Relaxed structures: Fddd TiSi2(001) on Fd-3m LaMg2(111)

7 cells of TiSi2(001) on 4 of LaMg2(111), with [210] along [10-1]; the film is strained by −1.4% and −2.0% in the plane and +1.1% along its normal. The learned potential PET-MAD placed the film on the substrate, for up to three pairs of terminations. DFT then relaxed up to 6 Å on each side of the interface, with the rest of the substrate held and the rest of the film rigid, and the same atoms of each slab alone.

The interface (24 La, 48 Mg, 84 Si and 42 Ti atoms), relaxed in r2SCAN+rVV10:
198
Lattice="12.3869 0 0 -6.1934 10.7273 0 0 0 40.32" pbc="T T F"
Mg 1.529 2.679 7.206
Mg 4.638 2.681 7.208
Mg 7.722 2.679 7.206
Mg 10.831 2.681 7.208
Mg -0.012 5.352 7.21
Mg 6.182 5.352 7.21
Mg -1.568 8.043 7.206
Mg 1.541 8.044 7.208
Mg 4.626 8.043 7.206
Mg 7.734 8.044 7.208
Mg -3.108 10.716 7.21
Mg 3.085 10.716 7.21
La 3.082 5.359 8.998
La 9.276 5.359 8.998
La -0.014 10.722 8.998
La 6.179 10.722 8.998
Mg -0.005 3.571 9.654
Mg 6.188 3.571 9.654
Mg -3.102 8.935 9.654
Mg 3.091 8.935 9.654
La 3.091 1.791 10.206
La 9.284 1.791 10.206
La -0.006 7.154 10.206
La 6.188 7.154 10.206
Mg 0 1.788 12.129
Mg 6.193 1.788 12.129
Mg -1.548 4.47 12.129
Mg 1.548 4.47 12.129
Mg 4.645 4.47 12.129
Mg 7.742 4.47 12.129
Mg -3.097 7.152 12.129
Mg 3.097 7.152 12.129
Mg -4.645 9.833 12.129
Mg -1.548 9.833 12.129
Mg 1.548 9.833 12.129
Mg 4.645 9.833 12.129
La 3.097 1.788 14.026
La 9.29 1.788 14.026
La 0 7.152 14.026
La 6.193 7.152 14.026
Mg 0 0 14.658
Mg 6.193 0 14.658
Mg -3.097 5.364 14.658
Mg 3.097 5.364 14.658
La -0.037 3.575 15.362
La 6.2 3.613 15.359
La -3.102 8.931 15.355
La 3.075 8.93 15.372
Mg 1.533 0.896 17.063
Mg 4.625 0.912 17.054
Mg 3.064 3.569 17.056
Mg 7.762 0.901 17.202
Mg 10.773 0.908 17.197
Mg 9.279 3.555 17.205
Mg -1.534 6.279 17.191
Mg 1.526 6.274 17.218
Mg 4.667 6.293 17.2
Mg 7.695 6.285 17.16
Mg -0.006 8.903 17.213
Mg 6.168 8.917 17.181
Mg 3.057 1.785 19.47
La 6.101 3.598 19.584
La -3.147 9.065 19.585
La 0.029 3.519 19.712
La 3.085 8.884 19.841
Mg -0.017 7.147 19.939
Mg 6.155 7.191 19.937
La 0.076 0.07 19.982
La 6.003 0.095 20
Mg 9.23 1.775 19.98
La 3.228 5.124 20.003
La 9.195 5.452 20.036
Si -1.812 7.511 21.994
Si 8.157 0.319 22.132
Si 10.328 3.282 22.056
Si 6.789 5.487 22.108
Si 1.717 6.818 22.069
Si 5.502 8.804 22.183
Ti 3.06 1.776 22.352
Si 0.393 2.296 22.41
Si 4.898 3.794 22.409
Si -2.212 9.962 22.363
Si 5.705 1.271 22.533
Ti 7.706 3.079 22.502
Si 2.075 4.242 22.472
Ti -0.4 5.21 22.527
Ti 4.232 6.466 22.522
Ti -4.314 7.826 22.494
Si -4.797 10.424 22.502
Ti 10.76 0.501 22.566
Ti 0.313 9.08 22.553
Si 3.018 8.878 22.703
Si -3.096 5.448 22.775
Si 7.05 4.537 24.545
Ti 6.141 7.142 24.507
Si 3.462 0.428 24.566
Ti 0.84 1.044 24.624
Ti 5.251 2.509 24.64
Si 2.658 3.095 24.591
Si -0.059 3.565 24.561
Si 4.381 5.02 24.58
Ti 1.735 5.642 24.604
Ti -1.827 8.621 24.582
Si -4.474 9.226 24.611
Si 5.249 9.734 24.571
Si -0.037 10.695 24.606
Si 7.866 1.976 24.736
Ti 9.718 3.979 24.666
Si -0.935 6.11 24.747
Si -3.642 6.628 24.713
Si 3.524 7.673 24.685
Si 0.827 8.145 24.75
Ti 2.576 10.256 24.684
Si 10.613 1.539 24.789
Ti 1.286 3.304 26.744
Ti 4.803 0.227 26.763
Si 2.194 0.779 26.765
Si -0.485 1.228 26.802
Ti 9.234 1.768 26.836
Si 6.592 2.304 26.792
Si 3.903 2.751 26.781
Si -1.325 3.834 26.794
Si 8.329 4.296 26.768
Ti 5.706 4.824 26.759
Si 3.091 5.371 26.753
Si 0.392 5.832 26.79
Ti -2.273 6.365 26.807
Si 7.452 6.914 26.774
Si 4.825 7.348 26.764
Ti 2.174 7.893 26.803
Si -0.498 8.426 26.791
Si -3.177 8.883 26.761
Ti 6.586 9.438 26.773
Si 3.961 9.963 26.777
Si 1.224 10.426 26.798
Si 12.363 0.014 28.915
Si 9.66 0.454 28.914
Ti 7.03 1 28.915
Si 4.4 1.547 28.915
Si 1.697 1.986 28.914
Ti -0.933 2.533 28.915
Si 8.824 3.079 28.915
Si 6.121 3.519 28.914
Ti 3.491 4.065 28.915
Si 0.861 4.612 28.915
Si -1.842 5.051 28.914
Ti 7.915 5.598 28.915
Si 5.285 6.144 28.915
Si 2.582 6.584 28.914
Ti -0.048 7.13 28.915
Si -2.678 7.677 28.915
Si 7.006 8.116 28.914
Ti 4.375 8.662 28.915
Si 1.746 9.209 28.915
Si -0.957 9.649 28.914
Ti -3.588 10.195 28.915
Ti 11.011 0.234 31.047
Si 8.389 0.761 31.046
Si 5.671 1.241 31.047
Ti 3.048 1.767 31.047
Si 0.426 2.293 31.046
Si 10.095 2.774 31.047
Ti 7.472 3.299 31.047
Si 4.85 3.826 31.046
Si 2.132 4.306 31.047
Ti -0.491 4.832 31.047
Si 9.274 5.358 31.046
Si 6.556 5.839 31.047
Ti 3.933 6.364 31.047
Si 1.311 6.891 31.046
Si -1.407 7.371 31.047
Ti -4.03 7.897 31.047
Si 5.735 8.423 31.046
Si 3.017 8.904 31.047
Ti 0.393 9.429 31.047
Si -2.228 9.956 31.046
Si -4.946 10.436 31.047
Si 6.131 0.051 33.156
Si 3.504 0.419 33.154
Ti 0.833 1 33.22
Si 10.555 1.584 33.156
Si 7.928 1.952 33.154
Ti 5.257 2.532 33.22
Si 2.592 3.116 33.156
Si -0.035 3.484 33.154
Ti 9.681 4.065 33.22
Si 7.015 4.649 33.156
Si 4.389 5.017 33.154
Ti 1.718 5.597 33.22
Si -0.948 6.181 33.156
Si -3.574 6.549 33.154
Ti 6.142 7.13 33.22
Si 3.476 7.714 33.156
Si 0.849 8.082 33.154
Ti -1.821 8.662 33.22
Si -4.487 9.246 33.156
Si 5.273 9.614 33.154
Ti 2.603 10.195 33.22

The strained slab of Fddd TiSi2(001) alone (84 Si and 42 Ti atoms), relaxed in r2SCAN+rVV10:
126
Lattice="12.3869 0 0 -6.1934 10.7273 0 0 0 24" pbc="T T F"
Ti 11.013 0.238 6.614
Si 8.372 0.783 6.64
Si 5.689 1.221 6.641
Ti 3.047 1.769 6.614
Si 0.406 2.321 6.642
Si 10.112 2.756 6.64
Ti 7.471 3.301 6.614
Si 4.831 3.851 6.641
Si 2.151 4.285 6.641
Ti -0.49 4.835 6.614
Si 9.256 5.38 6.64
Si 6.573 5.819 6.64
Ti 3.932 6.368 6.614
Si 1.292 6.917 6.641
Si -1.389 7.351 6.641
Ti -4.03 7.898 6.614
Si 5.716 8.447 6.641
Si 3.034 8.887 6.64
Ti 0.393 9.432 6.614
Si -2.247 9.979 6.641
Si -4.927 10.413 6.641
Si 6.17 0.012 8.782
Si 3.465 0.461 8.782
Ti 0.836 1.003 8.785
Si 10.594 1.545 8.782
Si 7.889 1.993 8.781
Ti 5.26 2.535 8.785
Si 2.631 3.077 8.783
Si -0.074 3.527 8.783
Ti 9.684 4.068 8.786
Si 7.055 4.609 8.782
Si 4.35 5.059 8.782
Ti 1.721 5.601 8.785
Si -0.908 6.142 8.782
Si -3.613 6.59 8.782
Ti 6.145 7.133 8.786
Si 3.516 7.676 8.782
Si 0.811 8.124 8.782
Ti -1.818 8.665 8.786
Si -4.447 9.206 8.783
Si 5.235 9.656 8.782
Ti 2.606 10.198 8.786
Ti 4.818 0.237 10.925
Si 2.186 0.777 10.934
Si -0.514 1.228 10.934
Ti 9.242 1.769 10.925
Si 6.61 2.31 10.934
Si 3.91 2.76 10.934
Ti 1.279 3.302 10.925
Si -1.353 3.842 10.935
Si 8.334 4.293 10.935
Ti 5.703 4.834 10.925
Si 3.071 5.375 10.934
Si 0.371 5.825 10.934
Ti -2.26 6.367 10.925
Si 7.495 6.907 10.934
Si 4.795 7.358 10.934
Ti 2.164 7.899 10.925
Si -0.468 8.44 10.934
Si -3.168 8.89 10.935
Ti 6.587 9.432 10.925
Si 3.956 9.973 10.934
Si 1.256 10.423 10.935
Si 12.363 0.017 13.059
Si 9.66 0.456 13.057
Ti 7.03 1.003 13.058
Si 4.4 1.549 13.059
Si 1.697 1.989 13.057
Ti -0.933 2.535 13.058
Si 8.824 3.082 13.059
Si 6.121 3.521 13.057
Ti 3.491 4.067 13.058
Si 0.861 4.614 13.059
Si -1.842 5.054 13.057
Ti 7.915 5.6 13.058
Si 5.285 6.147 13.059
Si 2.582 6.586 13.057
Ti -0.048 7.133 13.058
Si -2.678 7.679 13.059
Si 7.006 8.119 13.057
Ti 4.375 8.665 13.058
Si 1.746 9.212 13.059
Si -0.957 9.651 13.057
Ti -3.588 10.197 13.058
Ti 11.011 0.237 15.19
Si 8.389 0.763 15.189
Si 5.671 1.244 15.19
Ti 3.048 1.769 15.19
Si 0.426 2.296 15.189
Si 10.095 2.776 15.19
Ti 7.472 3.302 15.19
Si 4.85 3.828 15.189
Si 2.132 4.309 15.19
Ti -0.491 4.834 15.19
Si 9.274 5.361 15.189
Si 6.556 5.841 15.19
Ti 3.933 6.367 15.19
Si 1.311 6.893 15.189
Si -1.407 7.374 15.19
Ti -4.03 7.899 15.19
Si 5.735 8.426 15.189
Si 3.017 8.906 15.19
Ti 0.393 9.432 15.19
Si -2.228 9.958 15.189
Si -4.946 10.439 15.19
Si 6.131 0.054 17.299
Si 3.504 0.422 17.298
Si 10.555 1.586 17.299
Si 7.928 1.954 17.298
Si 2.592 3.119 17.299
Si -0.035 3.487 17.298
Si 7.015 4.651 17.299
Si 4.389 5.019 17.298
Si -0.948 6.184 17.299
Si -3.574 6.552 17.298
Si 3.476 7.716 17.299
Si 0.849 8.084 17.298
Si -4.487 9.249 17.299
Si 5.273 9.617 17.298
Ti 0.833 1.002 17.364
Ti 5.257 2.535 17.364
Ti 9.681 4.067 17.364
Ti 1.718 5.6 17.364
Ti 6.142 7.132 17.364
Ti -1.821 8.665 17.364
Ti 2.603 10.197 17.364

The interface (24 La, 48 Mg, 84 Si and 42 Ti atoms), relaxed in r2SCAN+rVV10:
198
Lattice="12.3869 0 0 -6.1934 10.7273 0 0 0 40.32" pbc="T T F"
La 3.088 5.355 7.212
La 9.281 5.355 7.212
La -0.009 10.718 7.212
La 6.184 10.718 7.212
Mg -0.007 3.571 7.537
Mg 6.187 3.571 7.537
Mg -3.103 8.934 7.537
Mg 3.09 8.934 7.537
La 3.099 1.789 8.307
La 9.293 1.789 8.307
La 0.002 7.153 8.307
La 6.196 7.153 8.307
Mg 0.001 1.787 10.149
Mg 6.195 1.787 10.149
Mg 1.547 4.468 10.15
Mg 7.74 4.468 10.15
Mg -3.095 7.151 10.149
Mg 3.098 7.151 10.149
Mg -1.55 9.832 10.15
Mg 4.644 9.832 10.15
Mg -1.55 4.466 10.154
Mg 4.643 4.466 10.154
Mg -4.647 9.83 10.154
Mg 1.547 9.83 10.154
La 3.097 1.788 12.034
La 9.29 1.788 12.034
La 0 7.152 12.034
La 6.193 7.152 12.034
Mg 0 0 12.666
Mg 6.193 0 12.666
Mg -3.097 5.364 12.666
Mg 3.097 5.364 12.666
La 0 3.576 13.298
La 6.193 3.576 13.298
La -3.097 8.939 13.298
La 3.097 8.939 13.298
Mg 1.548 0.894 15.194
Mg 4.645 0.894 15.194
Mg 7.742 0.894 15.194
Mg 10.838 0.894 15.194
Mg 3.097 3.576 15.194
Mg 9.29 3.576 15.194
Mg -1.548 6.258 15.194
Mg 1.548 6.258 15.194
Mg 4.645 6.258 15.194
Mg 7.742 6.258 15.194
Mg 0 8.939 15.194
Mg 6.193 8.939 15.194
La 6.132 3.55 17.019
La -3.051 8.908 17.026
La 3.077 8.996 17.008
La -0.001 3.576 17.098
Mg 6.158 7.18 17.606
Mg 3.098 1.738 17.717
Mg 9.246 1.825 17.696
Mg 0.053 7.192 17.716
La 3.165 5.332 18.332
La -3.159 5.529 18.302
La 6.14 10.687 18.311
La 0.03 10.667 19.814
Mg 7.655 3.042 19.996
Mg 6.134 5.484 20.026
Mg -3.309 10.537 20.017
Mg 1.451 2.556 20.111
Mg -1.643 2.898 20.062
Mg 0.152 5.379 20.087
Mg -1.591 7.777 20.148
Mg 1.841 7.91 20.105
Mg 4.67 8.044 20.111
Mg 7.639 8.06 20.084
Mg 9.584 0.19 20.164
Mg 4.412 2.857 20.194
Si 1.698 5.803 22.334
Si -1.927 9.172 22.331
Si 2.273 10.063 22.325
Si 0.843 1.19 22.433
Si 9.637 4.198 22.369
Si 7.109 4.629 22.393
Ti 4.377 5.28 22.405
Si -1.061 6.034 22.438
Si 6.167 7.323 22.357
Si -4.48 9.394 22.431
Ti 5.181 9.848 22.447
Ti 3.546 0.828 22.548
Si 10.721 1.625 22.477
Si 2.592 3.249 22.452
Ti -0.04 3.692 22.543
Ti -3.587 6.762 22.476
Si 3.333 7.768 22.481
Ti 8.031 2.023 22.55
Si 5.474 2.721 22.553
Ti 0.524 8.219 22.566
Si 6.09 0.165 22.678
Ti -1.425 7.566 24.545
Si 11.002 0.388 24.625
Si 0.353 2.385 24.634
Ti 10.091 2.92 24.604
Si 7.474 3.484 24.617
Si 4.787 3.99 24.598
Ti 2.126 4.509 24.589
Si -0.507 4.996 24.639
Si 9.211 5.45 24.611
Ti 6.583 6.024 24.554
Si 3.935 6.571 24.59
Si 1.225 6.983 24.616
Si -4.039 8.128 24.578
Si 5.659 8.54 24.579
Ti 2.999 9.078 24.625
Ti -4.935 10.633 24.622
Si 8.31 0.84 24.679
Ti 5.674 1.452 24.728
Si 3.039 2.022 24.669
Si 0.354 9.598 24.679
Si -2.324 10.132 24.655
Si 7.918 5.802 26.743
Si 5.22 6.25 26.742
Si -0.07 7.326 26.745
Si -2.757 7.777 26.741
Si 12.29 0.115 26.765
Ti 9.666 0.648 26.78
Si 7.04 1.191 26.797
Si 4.302 1.662 26.8
Ti 1.681 2.193 26.785
Si -0.938 2.731 26.761
Si 8.756 3.189 26.765
Ti 6.114 3.719 26.763
Si 3.483 4.269 26.759
Si 0.783 4.712 26.77
Ti -1.847 5.255 26.77
Ti 2.576 6.791 26.753
Ti 7.008 8.321 26.751
Si 4.384 8.853 26.752
Si 1.667 9.305 26.787
Ti -0.971 9.865 26.791
Si -3.607 10.392 26.776
Si 4.811 0.439 28.9
Si 2.108 0.879 28.898
Ti -0.522 1.425 28.899
Si 9.235 1.972 28.9
Si 6.532 2.411 28.898
Ti 3.902 2.957 28.899
Si 1.272 3.504 28.9
Si -1.431 3.944 28.898
Ti 8.326 4.49 28.899
Si 5.696 5.037 28.9
Si 2.993 5.476 28.898
Ti 0.363 6.022 28.899
Si -2.267 6.569 28.9
Si 7.417 7.008 28.898
Ti 4.787 7.555 28.899
Si 2.157 8.101 28.9
Si -0.546 8.541 28.898
Ti -3.176 9.087 28.899
Si 6.581 9.634 28.9
Si 3.878 10.073 28.898
Ti 1.248 10.62 28.899
Si 6.083 0.133 31.032
Ti 3.459 0.659 31.031
Si 0.837 1.185 31.03
Si 10.507 1.666 31.032
Ti 7.883 2.191 31.031
Si 5.261 2.718 31.03
Si 2.544 3.198 31.032
Ti -0.08 3.724 31.031
Si 9.685 4.25 31.03
Si 6.967 4.731 31.032
Ti 4.344 5.256 31.031
Si 1.722 5.783 31.03
Si -0.996 6.263 31.032
Ti -3.619 6.789 31.031
Si 6.146 7.315 31.03
Si 3.428 7.796 31.032
Ti 0.805 8.321 31.031
Si -1.817 8.848 31.03
Si -4.535 9.328 31.032
Ti 5.229 9.854 31.031
Si 2.607 10.38 31.03
Si 10.966 0.476 33.141
Si 8.339 0.844 33.139
Si 3.003 2.008 33.141
Si 0.376 2.377 33.139
Si 7.427 3.541 33.141
Si 4.8 3.909 33.139
Si -0.536 5.073 33.141
Si 9.224 5.442 33.139
Si 3.888 6.606 33.141
Si 1.261 6.974 33.139
Si -4.075 8.138 33.141
Si 5.685 8.507 33.139
Si 0.349 9.671 33.141
Si -2.278 10.039 33.139
Ti 5.668 1.424 33.205
Ti 10.092 2.957 33.205
Ti 2.129 4.489 33.205
Ti 6.553 6.022 33.205
Ti -1.41 7.554 33.205
Ti 3.014 9.087 33.205
Ti -4.949 10.619 33.205
